Relaxed surfaces of Ge4TeSe3 (Pmn21)

Miller indices refer to the conventional cell with roughly a = 11.5 Å, b = 5.9 Å, c = 5.9 Å. A slab's termination, or an adsorbate's site, needn't be the most stable one. Unless it was free, the lattice is the bulk crystal's, which may come from another functional.

A (120) slab (32 Ge, 24 Se and 8 Te atoms), relaxed in r2SCAN+rVV10 with the first 26 atoms held:
64
Lattice="5.8226 0 0 0 23.5895 0 0 0 26.7213" pbc="T T F"
Se 3.048 12.805 11.135
Se 0.137 0.942 11.355
Ge 2.727 0.974 11.473
Se 3.068 3.764 11.876
Ge 5.636 3.759 11.895
Te 0.126 15.533 11.979
Ge 2.907 15.481 12.183
Se 3.048 18.333 12.541
Ge 5.638 18.417 12.454
Se 0.137 6.492 12.768
Ge 2.727 6.407 12.855
Ge 5.819 9.343 13.126
Te 3.037 9.292 13.33
Se 0.157 21.06 13.433
Ge 2.725 21.065 13.414
Ge 5.638 0.261 13.836
Se 3.048 0.293 13.954
Se 0.137 12.02 14.174
Ge 2.727 12.052 14.292
Se 3.068 14.842 14.694
Ge 5.636 14.837 14.714
Te 0.126 3.021 14.797
Ge 2.907 2.969 15.001
Ge 5.638 5.905 15.272
Se 3.048 5.82 15.36
Se 0.137 17.569 15.586
Ge 2.757 7.66 7.336
Se 0.201 7.759 7.268
Te 3.101 10.372 7.532
Ge 0.013 10.204 7.799
Se 0.145 13.517 8.585
Ge 2.738 13.624 8.718
Te 0.152 4.305 9.144
Ge 5.552 15.998 9.216
Se 3.069 16.06 9.312
Ge 2.886 4.559 9.462
Ge 5.756 6.981 9.703
Se 3.074 7.094 9.854
Ge 2.696 18.989 10.107
Se 0.146 19.079 10.053
Se 0.21 10.069 10.368
Ge 2.77 10.196 10.357
Te 3.065 21.772 10.541
Ge 5.792 21.611 10.89
Ge 5.688 12.711 10.966
Ge 2.772 17.59 15.664
Se 0.142 8.704 15.807
Ge 2.661 8.715 16.003
Ge 5.772 20.178 16.327
Te 3.018 20.364 16.277
Ge 5.614 11.227 16.56
Se 3.056 11.344 16.686
Se 0.088 23.323 16.92
Ge 2.74 23.409 17.034
Ge 2.854 14.38 17.337
Ge 5.596 2.24 17.434
Se 3.049 2.36 17.456
Te 0.167 14.165 17.682
Se 3.079 16.834 18.069
Ge 5.648 16.854 18.053
Se 0.105 20.132 18.943
Ge 2.666 20.19 19.033
Ge 5.597 22.607 19.376
Se 3.022 22.655 19.478

A (120) slab (48 Ge, 36 Se and 12 Te atoms), relaxed in r2SCAN+rVV10 with the first 26 atoms held:
96
Lattice="5.8226 0 0 0 23.5895 0 0 0 32.3589" pbc="T T F"
Se 3.048 0.293 13.954
Se 0.137 12.02 14.174
Ge 2.727 12.052 14.292
Se 3.068 14.842 14.694
Ge 5.636 14.837 14.714
Te 0.126 3.021 14.797
Ge 2.907 2.969 15.001
Ge 5.638 5.905 15.272
Se 3.048 5.82 15.36
Se 0.137 17.569 15.586
Ge 2.727 17.485 15.674
Ge 5.819 20.421 15.945
Te 3.037 20.369 16.149
Ge 2.725 8.553 16.233
Se 0.157 8.548 16.252
Ge 5.638 11.338 16.655
Se 3.048 11.37 16.772
Se 0.137 23.097 16.993
Ge 2.727 23.129 17.111
Se 3.068 2.33 17.513
Ge 5.636 2.325 17.533
Te 0.126 14.098 17.616
Ge 2.907 14.046 17.82
Ge 5.638 16.983 18.091
Se 3.048 16.898 18.179
Se 0.137 5.057 18.405
Ge 2.732 7.535 7.349
Se 0.176 7.65 7.322
Te 3.089 10.239 7.586
Ge 0.01 10.094 7.939
Se 0.155 13.311 8.597
Ge 2.738 13.396 8.688
Te 0.15 4.138 9.012
Ge 5.593 15.793 9.141
Se 3.085 15.898 9.233
Ge 2.902 4.393 9.447
Ge 5.747 6.813 9.706
Se 3.067 6.907 9.845
Se 0.173 18.98 10.04
Ge 2.749 18.919 10.057
Ge 2.782 10.001 10.438
Te 3.084 21.697 10.41
Se 0.173 9.874 10.509
Ge 5.798 21.438 10.695
Ge 5.685 12.46 10.998
Se 3.058 12.536 11.07
Se 0.167 0.982 11.403
Ge 2.742 1.002 11.5
Ge 5.736 3.571 11.727
Se 3.073 3.695 11.905
Te 0.147 15.477 11.892
Ge 2.942 15.626 11.926
Se 3.066 18.231 12.5
Ge 5.693 18.26 12.474
Se 0.138 6.533 12.84
Ge 2.721 6.438 12.876
Se 0.178 21.109 13.286
Ge 2.776 21.224 13.258
Te 3.048 9.24 13.392
Ge 5.808 9.099 13.598
Ge 5.704 0.302 13.841
Ge 2.784 4.944 18.496
Se 0.154 19.726 18.909
Ge 2.694 19.804 18.965
Te 3.037 7.821 19.099
Ge 5.809 7.677 19.163
Ge 5.639 22.302 19.429
Se 3.042 22.406 19.544
Se 0.105 10.73 19.881
Ge 2.735 10.715 19.948
Te 0.132 1.624 20.494
Ge 5.679 13.291 20.5
Se 3.042 13.394 20.47
Ge 2.925 1.734 20.665
Ge 5.639 4.427 20.887
Se 3.068 4.329 20.967
Ge 2.735 16.326 21.283
Se 0.114 16.355 21.299
Se 0.142 7.346 21.72
Ge 2.682 7.448 21.817
Te 3.011 19.077 21.845
Ge 5.794 18.915 21.853
Ge 5.613 9.929 22.279
Se 3.034 9.977 22.37
Se 0.087 22.037 22.575
Ge 2.742 22.131 22.662
Ge 5.592 0.928 23.139
Se 3.051 1.087 23.126
Ge 2.845 13.131 23.093
Te 0.142 12.881 23.389
Se 3.05 15.576 23.72
Ge 5.617 15.613 23.73
Se 0.112 18.813 24.513
Ge 2.666 18.883 24.607
Ge 5.601 21.263 25.004
Se 3.02 21.344 25.084

A (113) slab (48 Ge, 36 Se and 12 Te atoms), relaxed in r2SCAN+rVV10 with the first 36 atoms held:
96
Lattice="12.8256 0 0 4.91 16.6076 0 0 0 24.9605" pbc="T T F"
Ge 5.81 5.145 10.439
Ge 14.38 13.772 10.56
Se 12.017 5.288 10.836
Se 8.174 13.404 10.765
Ge 14.647 6.474 10.935
Te 17.09 14.691 11.235
Ge 10.554 14.961 11.198
Se 8.174 6.464 11.298
Ge 10.807 7.526 11.33
Ge 6.745 16.246 11.486
Se 4.295 7.72 11.746
Se 13.257 15.827 11.672
Ge 10.821 0.692 11.879
Ge 6.998 8.684 11.957
Se 4.469 0.461 12.159
Te 13.288 8.864 12.163
Ge 3.172 10 12.257
Ge 6.832 2.02 12.378
Se 0.625 1.652 12.583
Se 9.378 10.143 12.653
Ge 12.008 11.329 12.752
Ge 3.006 3.209 13.016
Te 9.541 2.938 13.053
Se 5.535 11.32 13.115
Ge 8.168 12.382 13.148
Ge 12.023 4.494 13.304
Se 5.709 4.075 13.49
Se 14.482 12.576 13.564
Ge 8.183 5.547 13.696
Ge 4.359 13.54 13.775
Se 1.83 5.316 13.976
Te 10.65 13.719 13.98
Ge 13.359 14.856 14.074
Ge 4.193 6.875 14.195
Se 10.812 6.507 14.401
Se 6.74 14.998 14.471
Se 13.196 3.839 7.411
Se 9.244 12.049 7.371
Te 9.403 4.791 7.56
Ge 2.605 5.001 7.679
Ge 11.511 13.08 7.739
Se 5.466 13.106 7.804
Ge 11.834 5.858 8.203
Se 5.735 6.218 8.207
Ge 7.863 14.002 8.247
Se 14.592 14.539 8.166
Te 10.74 15.655 8.364
Se 14.7 7.284 8.542
Ge 17.089 15.236 8.496
Ge 8.073 7.041 8.639
Ge 13.323 16.558 9.041
Se 1.866 0.48 9.096
Ge 4.29 8.357 9.136
Se 10.766 8.699 9.087
Te 6.891 9.802 9.329
Se 10.851 1.618 9.501
Ge 12.987 9.863 9.52
Ge 4.239 1.296 9.683
Ge 13.284 2.659 9.664
Ge 9.344 11.045 9.724
Se 15.933 10.914 9.916
Se 6.984 2.854 9.954
Ge 9.442 3.723 10.079
Ge 5.372 12.038 10.12
Te 3.174 3.996 10.235
Se 12.012 12.278 10.172
Se 15.726 16.14 14.747
Te 6.946 7.944 14.885
Ge 0.605 0.723 14.953
Ge 13.081 8.009 15.041
Ge 9.172 16.153 14.972
Ge 9.299 9.568 15.106
Se 7.075 0.713 15.184
Se 3.106 9 15.199
Ge 9.477 1.714 15.529
Se 12.056 10.335 15.484
Ge 5.328 10.367 15.453
Te 3.128 1.969 15.837
Ge 5.715 3.131 15.833
Ge 14.201 11.677 15.873
Se 12.032 3.457 16.163
Se 8.109 11.757 16.221
Ge 1.496 4.514 16.428
Se 8.228 4.532 16.462
Ge 10.388 12.919 16.59
Ge 10.655 5.466 16.735
Te 4.243 12.827 16.793
Ge 6.766 13.905 16.765
Se 4.586 5.643 16.868
Se 13.384 14.029 16.932
Ge 15.623 15.196 17.117
Ge 6.915 6.516 17.322
Se 9.668 15.262 17.38
Ge 3.407 7.841 17.529
Ge 12.009 16.198 17.462
Te 13.644 7.015 17.623

A (110) slab (16 Ge, 12 Se and 4 Te atoms), relaxed in r2SCAN+rVV10 with the first 12 atoms held:
32
Lattice="5.8226 0 0 0 12.8256 0 0 0 24.4236" pbc="T T F"
Se 3.068 1.83 10.845
Ge 5.636 1.821 10.863
Se 0.157 8.174 10.981
Ge 2.725 8.183 10.963
Ge 5.638 10.807 11.987
Se 3.048 10.812 12.109
Se 0.137 4.295 12.314
Ge 2.727 4.193 12.382
Ge 5.819 6.998 13.291
Te 0.126 0.463 13.532
Te 3.037 6.902 13.479
Ge 2.907 0.367 13.719
Se 0.16 6.84 7.294
Ge 2.706 6.757 7.305
Te 3.08 9.338 8.158
Te 0.14 2.976 8.3
Ge 5.784 9.061 8.467
Ge 2.853 3.134 8.667
Ge 5.725 5.476 9.448
Se 3.038 5.563 9.593
Se 0.158 12.087 9.82
Ge 2.675 12 9.873
Se 3.057 2.968 14.597
Ge 5.556 3.152 14.576
Se 0.098 9.576 14.856
Ge 2.757 9.605 14.993
Ge 5.585 11.916 15.919
Se 0.129 6.032 16.032
Se 3.065 12.04 15.965
Ge 2.633 6.04 16.151
Ge 5.607 8.271 17.081
Se 3.027 8.337 17.181

A (213) slab (48 Ge, 36 Se and 12 Te atoms), relaxed in r2SCAN+rVV10 with the first 40 atoms held:
96
Lattice="14.0854 0 0 -4.4709 15.6854 0 0 0 26.4589" pbc="T T F"
Se 1.991 3.818 11.685
Se 0.871 7.706 11.713
Se -0.235 11.655 11.681
Te -1.397 15.505 11.699
Te 5.621 15.454 11.717
Se 8.939 3.62 11.754
Se 7.85 7.575 11.759
Se 6.713 11.457 11.751
Ge 5.557 9.185 12.22
Ge 7.704 1.396 12.254
Ge -2.763 12.894 12.319
Ge 4.326 12.991 12.285
Ge 0.479 1.016 12.387
Ge 6.713 5.328 12.395
Ge -1.668 8.804 12.354
Ge -0.528 4.915 12.539
Se 11.448 6.656 13.434
Se 9.203 14.504 13.437
Se 5.448 2.575 13.511
Se 12.554 2.706 13.465
Se 4.31 6.458 13.503
Te 3.219 10.454 13.469
Te 10.286 10.505 13.451
Se 2.066 14.306 13.507
Ge 3.155 4.185 13.973
Ge 1.924 7.991 14.038
Ge 0.831 12.082 14.006
Ge 4.311 0.328 14.147
Ge 10.015 3.804 14.106
Ge 8.92 7.895 14.072
Ge 7.691 11.701 14.14
Ge 6.684 15.601 14.292
Se 9.046 1.656 15.186
Te 0.816 5.454 15.222
Te 7.883 5.505 15.204
Se 6.801 9.504 15.19
Se 5.68 13.392 15.218
Se 1.908 1.458 15.256
Se -0.337 9.306 15.259
Se -1.426 13.26 15.264
Ge 12.38 0.334 7.702
Te 1.043 9.844 8.101
Se 10.373 1.728 8.293
Se 3.278 2.016 8.32
Se 6.941 13.788 8.317
Se 2.046 5.901 8.415
Se -0.136 13.737 8.351
Ge 4.863 15.145 9.028
Ge -2.093 15.4 8.972
Ge 1.224 3.605 9.146
Ge -1.012 11.456 9.099
Ge 0.1 7.387 9.178
Ge 7.743 3.286 9.412
Ge 5.403 11.076 9.448
Te 5.555 4.961 9.838
Se 6.679 1.096 9.917
Te 12.512 4.781 9.899
Se 13.632 0.767 9.976
Se 4.402 8.79 9.995
Se 3.39 12.503 9.977
Se 10.278 12.569 10.025
Se 11.353 8.659 10.055
Ge 4.421 2.426 10.509
Ge 11.452 2.285 10.572
Ge 2.183 10.057 10.573
Ge 8.152 14.017 10.599
Ge 0.743 13.877 10.714
Ge 2.989 6.103 10.791
Ge 9.38 10.244 10.808
Ge 10.441 6.434 11.001
Ge -0.271 2.777 15.689
Ge -3.691 14.952 15.693
Ge 6.522 2.744 15.808
Ge 5.213 6.667 15.928
Ge 4.327 10.477 15.953
Ge 2.878 14.494 15.995
Ge -1.372 7.083 16.078
Ge -2.4 11.019 16.117
Se 8.987 12.14 16.746
Se 11.232 4.383 16.8
Se 4.315 4.515 16.782
Se 1.926 12.289 16.826
Se 3.128 8.275 16.877
Se 10.154 8.33 16.87
Te 5.334 0.497 17
Te 12.416 0.46 17.075
Ge 10.161 2.175 17.428
Ge 8.038 9.907 17.417
Ge 6.894 13.535 17.396
Ge 2.351 5.875 17.485
Ge 9.304 5.885 17.534
Ge -0.138 13.508 17.451
Ge 0.622 9.517 17.654
Se -0.552 7.363 18.501
Te -1.614 11.126 18.78
Ge 11.444 8.611 19.15

A (501) slab (40 Ge, 30 Se and 10 Te atoms), relaxed in r2SCAN+rVV10 with the first 30 atoms held:
80
Lattice="5.8173 0 0 0 31.2765 0 0 0 24.4304" pbc="T T F"
Se 1.57 9.925 10.383
Se 4.248 25.563 10.383
Ge 1.398 3.158 10.802
Ge 4.419 18.796 10.802
Te 4.393 3.448 10.917
Te 1.425 19.086 10.917
Ge 1.676 12.313 11.386
Ge 4.142 27.951 11.386
Se 4.248 12.63 11.458
Se 1.57 28.269 11.458
Ge 4.603 6.037 11.933
Ge 1.214 21.676 11.933
Se 1.378 6.187 11.992
Se 4.439 21.825 11.992
Ge 4.142 15.063 12.348
Ge 1.676 30.701 12.348
Se 1.57 15.344 12.511
Se 4.248 30.983 12.511
Ge 1.398 8.577 12.93
Ge 4.419 24.216 12.93
Te 4.393 8.868 13.045
Te 1.425 24.506 13.045
Ge 4.142 2.095 13.514
Ge 1.676 17.733 13.514
Se 1.57 2.412 13.586
Se 4.248 18.05 13.586
Ge 4.603 11.457 14.061
Se 1.378 11.607 14.12
Ge 1.214 27.095 14.061
Se 4.439 27.245 14.12
Se 4.231 1.863 7.273
Se 1.586 17.501 7.273
Ge 1.707 2.005 7.367
Ge 4.11 17.643 7.367
Se 4.447 10.962 7.875
Se 1.371 26.601 7.875
Ge 1.137 10.905 7.971
Ge 4.681 26.544 7.971
Ge 4.161 4.26 8.276
Ge 1.656 19.899 8.276
Se 1.548 4.439 8.362
Se 4.269 20.077 8.362
Te 1.53 13.583 8.483
Te 4.288 29.221 8.483
Ge 4.307 13.253 8.912
Ge 1.51 28.892 8.912
Se 4.171 7.169 9.437
Se 1.646 22.808 9.437
Ge 4.584 0.705 9.523
Ge 1.685 6.924 9.537
Ge 1.233 16.343 9.523
Ge 4.132 22.562 9.537
Se 1.364 0.829 9.577
Se 4.453 16.467 9.577
Ge 4.169 9.644 10.164
Ge 1.648 25.282 10.164
Se 4.316 5.023 14.607
Se 1.501 20.661 14.607
Ge 1.743 4.879 14.748
Ge 4.074 20.517 14.748
Ge 1.327 14.296 14.82
Ge 4.49 29.935 14.82
Te 4.404 14.287 14.989
Te 1.414 29.925 14.989
Se 1.553 7.965 15.494
Se 4.264 23.604 15.494
Ge 4.167 8.009 15.656
Ge 1.65 23.647 15.656
Ge 1.235 1.493 15.994
Ge 4.583 17.131 15.994
Se 4.472 1.401 16.084
Se 1.345 17.039 16.084
Ge 1.751 10.362 16.378
Ge 4.067 26 16.378
Se 4.253 10.507 16.463
Se 1.565 26.145 16.463
Ge 4.522 3.857 16.83
Ge 1.295 19.496 16.83
Te 1.454 4.075 17.324
Te 4.364 19.713 17.324

A (213) slab (48 Ge, 36 Se and 12 Te atoms), relaxed in r2SCAN+rVV10 with the first 40 atoms held:
96
Lattice="14.0854 0 0 -4.4709 15.6854 0 0 0 24.771" pbc="T T F"
Se 1.991 3.818 10.635
Se -0.235 11.655 10.631
Te -1.397 15.505 10.649
Se 8.939 3.62 10.704
Se 7.85 7.575 10.709
Se 0.871 7.706 10.663
Se 6.713 11.457 10.701
Te 5.621 15.454 10.667
Ge 7.704 1.396 11.204
Ge 5.557 9.185 11.17
Ge 4.326 12.991 11.235
Ge 0.479 1.016 11.337
Ge 6.713 5.328 11.345
Ge -1.668 8.804 11.304
Ge -2.763 12.894 11.269
Ge -0.528 4.915 11.489
Se 12.554 2.706 12.415
Se 11.448 6.656 12.384
Te 3.219 10.454 12.419
Te 10.286 10.505 12.401
Se 9.203 14.504 12.387
Se 5.448 2.575 12.461
Se 4.31 6.458 12.453
Se 2.066 14.306 12.457
Ge 3.155 4.185 12.923
Ge 8.92 7.895 13.022
Ge 1.924 7.991 12.988
Ge 0.831 12.082 12.956
Ge 4.311 0.328 13.097
Ge 10.015 3.804 13.056
Ge 7.691 11.701 13.09
Ge 6.684 15.601 13.242
Se 9.046 1.656 14.136
Se 6.801 9.504 14.14
Se 1.908 1.458 14.206
Te 0.816 5.454 14.172
Te 7.883 5.505 14.154
Se -0.337 9.306 14.209
Se -1.426 13.26 14.214
Se 5.68 13.392 14.168
Te 1.059 9.908 7.061
Te 8.017 9.921 7.119
Se 3.344 2.003 7.299
Se 7.023 13.714 7.328
Se -0.047 13.779 7.296
Se 10.294 1.719 7.36
Se 2.132 5.941 7.355
Ge 4.969 15.092 7.948
Ge -2.033 15.413 7.917
Ge -0.99 11.534 8.035
Ge 1.299 3.642 8.137
Ge 6.004 11.485 8.087
Ge 8.211 2.969 8.193
Ge 0.173 7.396 8.163
Ge 6.764 7.707 8.235
Te 5.554 4.842 8.829
Se 6.727 1.043 8.874
Te 12.558 4.762 8.851
Se 4.531 8.701 8.912
Se 13.637 0.761 8.977
Se 11.386 8.648 8.99
Se 3.205 12.602 9.006
Se 10.319 12.582 8.991
Ge 11.534 2.198 9.525
Ge 4.451 2.377 9.508
Ge 9.333 10.247 9.518
Ge 2.067 10.308 9.526
Ge 8.176 14.121 9.537
Ge 3.266 6.22 9.606
Ge 0.988 13.903 9.588
Ge 10.511 6.393 9.923
Ge -0.56 3.013 14.71
Ge -3.799 14.863 14.669
Ge 6.378 2.942 14.797
Ge 5.225 6.552 14.792
Ge -2.541 10.962 14.8
Ge 3.11 14.488 14.779
Ge 4.161 10.679 14.93
Ge -1.445 7.152 15.085
Se 4.341 4.262 15.762
Se 11.278 4.329 15.826
Se 10.116 8.246 15.781
Se 8.984 12.129 15.823
Se 2.124 12.399 15.809
Se 2.969 8.438 15.947
Te 5.311 0.432 16.133
Te 12.407 0.392 16.088
Ge 8.034 9.823 16.336
Ge 3.059 2.047 16.359
Ge 10.131 2.114 16.368
Ge -0.123 13.487 16.382
Ge 6.874 13.503 16.41
Ge 9.311 5.938 16.485
Ge 0.74 9.558 16.525
Ge 1.746 6.237 16.682
Se -0.336 7.403 17.425

A (501) slab (40 Ge, 30 Se and 10 Te atoms), relaxed in r2SCAN+rVV10 with the first 32 atoms held:
80
Lattice="5.8173 0 0 0 31.2765 0 0 0 24.4245" pbc="T T F"
Ge 4.419 7.956 10.255
Ge 1.398 23.594 10.255
Te 1.425 8.247 10.369
Te 4.393 23.885 10.369
Ge 1.676 1.474 10.839
Ge 4.142 17.112 10.839
Se 4.248 1.791 10.911
Se 1.57 17.429 10.911
Ge 1.214 10.836 11.386
Se 4.439 10.986 11.445
Ge 4.603 26.474 11.386
Se 1.378 26.624 11.445
Ge 4.142 4.223 11.801
Ge 1.676 19.862 11.801
Se 1.57 4.505 11.964
Se 4.248 20.143 11.964
Ge 4.419 13.376 12.383
Ge 1.398 29.014 12.383
Te 1.425 13.667 12.497
Te 4.393 29.305 12.497
Ge 1.676 6.893 12.967
Se 4.248 7.21 13.039
Ge 4.142 22.532 12.967
Se 1.57 22.849 13.039
Ge 4.603 0.617 13.514
Ge 1.214 16.256 13.514
Se 1.378 0.767 13.573
Se 4.439 16.405 13.573
Ge 4.142 9.643 13.929
Ge 1.676 25.281 13.929
Se 1.57 9.925 14.092
Se 4.248 25.563 14.092
Se 4.416 0.211 7.306
Se 1.401 15.849 7.306
Ge 1.132 0.169 7.357
Ge 4.685 15.807 7.357
Se 4.315 9.319 7.943
Ge 1.839 9.443 7.881
Se 1.503 24.958 7.943
Ge 3.978 25.082 7.881
Te 1.493 2.805 8.091
Te 4.324 18.443 8.091
Ge 4.278 2.494 8.384
Ge 1.539 18.133 8.384
Se 1.621 11.9 8.836
Se 4.197 27.538 8.836
Ge 4.263 11.656 8.926
Ge 1.554 27.294 8.926
Se 4.522 5.554 9.352
Se 1.295 21.192 9.352
Ge 1.206 5.343 9.536
Ge 1.716 14.523 9.534
Ge 4.611 20.981 9.536
Ge 4.101 30.161 9.534
Se 4.261 14.78 9.679
Se 1.557 30.418 9.679
Te 4.35 3.474 14.66
Te 1.468 19.112 14.66
Se 4.298 12.663 14.821
Se 1.519 28.301 14.821
Ge 1.343 3.144 14.86
Ge 4.475 18.782 14.86
Ge 1.805 12.453 14.967
Ge 4.012 28.091 14.967
Ge 4.574 6.441 15.537
Ge 1.244 22.08 15.537
Se 1.364 6.316 15.551
Se 4.453 21.955 15.551
Ge 4.169 15.259 15.883
Ge 1.649 30.897 15.883
Se 1.613 15.392 15.99
Se 4.204 31.03 15.99
Ge 1.349 8.715 16.365
Ge 4.468 24.353 16.365
Te 4.408 9.051 16.657
Te 1.41 24.689 16.657
Ge 3.965 2.087 17.032
Ge 1.852 17.725 17.032
Se 1.467 2.186 17.119
Se 4.35 17.825 17.119

A (120) slab (32 Ge, 24 Se and 8 Te atoms), relaxed in r2SCAN+rVV10 with the first 24 atoms held:
64
Lattice="5.8226 0 0 0 23.5895 0 0 0 25.3147" pbc="T T F"
Te 0.126 4.455 10.572
Ge 2.907 4.404 10.776
Ge 5.638 7.34 11.047
Se 3.048 7.255 11.135
Ge 2.727 18.919 11.449
Se 0.137 19.004 11.361
Ge 5.819 21.856 11.72
Te 3.037 21.804 11.924
Se 0.157 9.983 12.027
Ge 2.725 9.988 12.007
Ge 5.638 12.773 12.429
Se 3.048 12.805 12.547
Se 0.137 0.942 12.768
Ge 2.727 0.974 12.885
Se 3.068 3.764 13.288
Ge 5.636 3.759 13.308
Te 0.126 15.533 13.391
Ge 2.907 15.481 13.595
Ge 5.638 18.417 13.866
Se 3.048 18.333 13.954
Se 0.137 6.492 14.18
Ge 2.727 6.407 14.268
Ge 5.819 9.343 14.539
Te 3.037 9.292 14.743
Se 0.127 2.233 7.298
Ge 2.717 2.3 7.407
Te 0.165 16.837 7.731
Ge 5.542 4.683 7.773
Se 3.048 4.721 7.898
Ge 2.907 17.05 8.144
Se 0.147 7.992 8.632
Se 3.128 19.485 8.618
Ge 2.72 7.905 8.684
Ge 5.624 19.411 8.691
Te 3.074 10.652 9.006
Se 0.156 22.51 9.262
Ge 2.704 22.569 9.309
Ge 5.756 10.442 9.358
Ge 5.666 1.513 9.725
Se 3.034 1.593 9.873
Se 0.163 13.475 9.986
Ge 2.72 13.49 10.102
Ge 5.713 16.093 10.362
Se 3.081 16.221 10.571
Se 0.169 21.116 14.744
Ge 2.802 21.244 14.953
Ge 5.631 0.257 15.213
Se 3.074 0.272 15.329
Se 0.122 12.154 15.442
Ge 2.755 12.234 15.589
Ge 2.845 3.305 15.956
Ge 5.615 14.768 16.006
Se 3.068 14.826 16.052
Te 0.163 3.095 16.308
Ge 5.631 5.842 16.63
Ge 2.713 17.926 16.623
Se 3.058 5.755 16.683
Se 0.216 17.852 16.696
Ge 5.819 20.287 17.17
Se 0.137 9.026 17.417
Ge 2.631 9.064 17.542
Te 3.077 20.5 17.584
Ge 5.628 11.447 17.908
Se 3.038 11.514 18.017

A (103) slab (72 Ge, 54 Se and 18 Te atoms), relaxed in r2SCAN+rVV10 with the first 36 atoms held:
144
Lattice="5.8173 0 0 0 34.7823 0 0 0 33.056" pbc="T T F"
Se 4.248 9.931 14.445
Se 1.57 27.322 14.445
Ge 4.603 7.096 14.784
Ge 1.214 24.487 14.784
Se 1.378 7.123 14.942
Se 4.439 24.514 14.942
Ge 1.676 4.302 15.075
Ge 4.142 21.693 15.075
Se 4.248 4.308 15.4
Se 1.57 21.699 15.4
Ge 4.419 1.431 15.561
Ge 1.398 18.822 15.561
Te 1.425 1.483 15.868
Te 4.393 18.874 15.868
Ge 4.142 15.951 16.05
Ge 1.676 33.342 16.05
Se 1.57 16.053 16.359
Se 4.248 33.444 16.359
Ge 1.214 13.218 16.697
Ge 4.603 30.609 16.697
Se 4.439 13.245 16.856
Se 1.378 30.636 16.856
Ge 4.142 10.424 16.988
Ge 1.676 27.815 16.988
Se 1.57 10.43 17.313
Se 4.248 27.821 17.313
Ge 1.398 7.553 17.474
Ge 4.419 24.944 17.474
Te 4.393 7.605 17.782
Te 1.425 24.996 17.782
Ge 4.142 4.682 17.963
Ge 1.676 22.073 17.963
Se 1.57 4.784 18.272
Se 4.248 22.175 18.272
Ge 1.214 1.949 18.611
Ge 4.603 19.34 18.611
Ge 1.144 -0.001 7.414
Se 4.428 0.137 7.417
Se 1.473 32.272 7.765
Ge 4.077 32.345 7.831
Te 4.325 29.218 7.961
Ge 1.282 29.112 8.363
Se 1.425 26.552 8.729
Ge 4.01 26.539 8.768
Ge 1.051 23.392 9.209
Se 4.309 23.523 9.24
Ge 4.802 6.007 9.267
Se 1.523 6.215 9.318
Se 4.459 3.503 9.72
Ge 1.869 3.65 9.729
Se 1.39 20.856 9.687
Ge 3.948 20.928 9.756
Ge 4.287 0.429 9.91
Te 4.297 17.865 9.91
Te 1.511 0.617 10.08
Ge 1.237 17.706 10.218
Ge 1.217 32.443 10.336
Se 4.372 32.507 10.387
Se 1.408 15.186 10.649
Ge 3.976 15.172 10.666
Ge 4.076 29.774 10.685
Se 1.456 29.764 10.81
Ge 1.101 11.992 11.13
Se 4.341 12.194 11.195
Ge 1.129 26.923 11.234
Se 4.319 26.875 11.289
Se 1.473 9.493 11.732
Ge 4.191 24.248 11.67
Ge 1.585 6.491 11.827
Ge 4.012 9.658 11.805
Te 1.398 24.11 11.842
Te 4.435 6.637 11.935
Ge 1.139 21.079 12.235
Se 1.649 3.819 12.349
Se 4.303 21.148 12.313
Ge 4.343 3.707 12.374
Se 1.414 18.443 12.677
Ge 4.076 18.472 12.692
Ge 1.245 0.772 13.047
Se 4.475 0.996 12.973
Ge 1.155 15.54 13.192
Se 4.327 15.52 13.187
Se 1.512 32.978 13.457
Ge 4.229 12.814 13.678
Te 1.414 12.759 13.751
Te 4.352 30.143 13.829
Ge 4.173 32.987 13.753
Ge 1.426 30.039 14.308
Ge 1.547 9.772 14.422
Ge 4.213 27.324 14.755
Se 1.417 19.361 18.342
Se 4.391 2.012 18.598
Ge 1.846 16.635 18.906
Se 4.377 16.619 18.866
Se 1.44 34.03 19.155
Ge 4.177 33.99 19.313
Ge 4.411 13.494 19.471
Te 1.557 13.758 19.536
Te 4.274 31.15 19.66
Se 4.375 10.95 19.934
Ge 1.833 10.84 19.98
Ge 1.448 30.983 19.976
Se 1.419 28.329 20.319
Ge 4.595 28.165 20.455
Se 1.464 8.117 20.577
Ge 4.637 7.981 20.688
Se 4.411 25.516 20.732
Ge 1.737 25.348 20.877
Ge 1.649 5.286 20.978
Se 4.34 5.396 20.985
Ge 4.374 22.641 21.068
Se 1.712 22.687 21.124
Ge 4.384 2.268 21.178
Te 4.59 19.842 21.508
Te 1.398 2.5 21.594
Ge 1.777 19.637 21.666
Ge 1.622 34.436 21.654
Se 4.258 34.537 21.785
Ge 4.503 16.777 22.007
Se 1.818 16.974 21.99
Se 4.63 14.147 22.437
Ge 4.63 31.369 22.4
Se 1.352 31.556 22.407
Ge 1.504 14.016 22.503
Se 1.734 11.413 22.84
Ge 1.75 28.74 22.807
Ge 4.351 11.235 22.874
Se 4.357 28.825 22.887
Ge 1.505 8.242 23.169
Ge 4.554 25.595 23.291
Ge 4.07 5.696 23.536
Te 4.504 8.449 23.637
Te 1.551 25.916 23.618
Se 1.591 5.802 23.663
Ge 1.905 22.999 23.655
Se 4.435 23.11 23.743
Ge 4.931 19.973 24.236
Se 1.693 20.129 24.159
Ge 2.066 17.433 24.493
Se 4.62 17.423 24.548
Ge 4.652 14.255 25.023
Ge 2.005 11.775 25.408
Se 4.531 11.788 25.445
Te 1.671 14.497 25.406
